Relaxed structures: Ir3Zn

Films of Ir3Zn with (100) faces were cut to different thicknesses. Each has the bulk's composition, and bare surfaces. Indices refer to the conventional cell of the ordered crystal (Imm2). On the hexagonal axes of the simpler crystal in which Zn and Ir aren't told apart, (100) is of the type {11-20}. The in-plane lattice was held at the bulk's, and all atoms relaxed.

The (100) surface of Ir3Zn (Imm2), 4.1 Å film, relaxed in PBEsol (Quantum ESPRESSO):
12
Lattice="8.6877 0 0 0 4.6981 0 0 0 15.72" pbc="T T F"
Zn 0 2.4 6.466
Ir 2.142 1.013 6.607
Ir 6.545 1.013 6.607
Ir 4.344 2.102 6.64
Ir 2.121 3.371 7.86
Ir 6.566 3.371 7.86
Zn 4.344 4.515 7.86
Ir 0 4.689 7.86
Ir 2.142 1.013 9.113
Ir 6.545 1.013 9.113
Ir 4.344 2.102 9.08
Zn 0 2.4 9.254

The (100) surface of Ir3Zn (Imm2), 5.4 Å film, relaxed in PBEsol (Quantum ESPRESSO):
16
Lattice="8.6877 0 0 0 4.6981 0 0 0 17.0801" pbc="T T F"
Zn 4.344 4.415 6.04
Ir 4.344 2.094 6.574
Ir 2.168 1.01 6.776
Ir 6.52 1.01 6.776
Zn 0 2.395 6.863
Ir 2.281 3.409 7.739
Ir 6.406 3.409 7.739
Ir 0 0.029 7.948
Ir 4.344 2.378 9.132
Ir 2.063 1.06 9.341
Ir 6.625 1.06 9.341
Zn 4.344 0.046 10.217
Ir 2.176 3.359 10.304
Ir 6.512 3.359 10.304
Ir 0 4.444 10.506
Zn 0 2.066 11.04

The (100) surface of Ir3Zn (Imm2), 6.8 Å film, relaxed in PBEsol (Quantum ESPRESSO):
20
Lattice="8.6877 0 0 0 4.6981 0 0 0 18.4401" pbc="T T F"
Zn 0 2.352 6.496
Ir 4.344 2.172 6.609
Ir 2.178 0.97 6.669
Ir 6.51 0.97 6.669
Zn 4.344 4.608 7.709
Ir 2.177 3.317 7.82
Ir 6.51 3.317 7.82
Ir 0 4.673 7.857
Ir 2.106 0.958 9.22
Ir 6.581 0.958 9.22
Zn 0 2.43 9.22
Ir 4.344 2.369 9.22
Ir 2.177 3.317 10.62
Ir 6.51 3.317 10.62
Ir 0 4.673 10.583
Zn 4.344 4.608 10.731
Ir 2.178 0.97 11.771
Ir 6.51 0.97 11.771
Ir 4.344 2.172 11.832
Zn 0 2.352 11.945

The (100) surface of Ir3Zn (Imm2), 8.2 Å film, relaxed in PBEsol (Quantum ESPRESSO):
24
Lattice="8.6877 0 0 0 4.6981 0 0 0 19.8001" pbc="T T F"
Zn 0 2.376 6.545
Ir 4.344 2.131 6.576
Ir 2.156 0.982 6.67
Ir 6.531 0.982 6.67
Zn 4.344 4.522 7.45
Ir 2.161 3.315 7.873
Ir 6.526 3.315 7.873
Ir 0 4.683 7.911
Ir 2.106 0.952 9.227
Ir 6.582 0.952 9.227
Ir 4.344 2.365 9.186
Zn 0 2.43 9.367
Zn 4.344 0.081 10.433
Ir 0 0.016 10.614
Ir 2.238 3.301 10.573
Ir 6.45 3.301 10.573
Ir 2.183 0.966 11.927
Ir 6.505 0.966 11.927
Ir 4.344 2.334 11.89
Zn 0 2.173 12.35
Ir 2.187 3.331 13.13
Ir 6.5 3.331 13.13
Ir 0 4.48 13.225
Zn 4.344 0.027 13.256
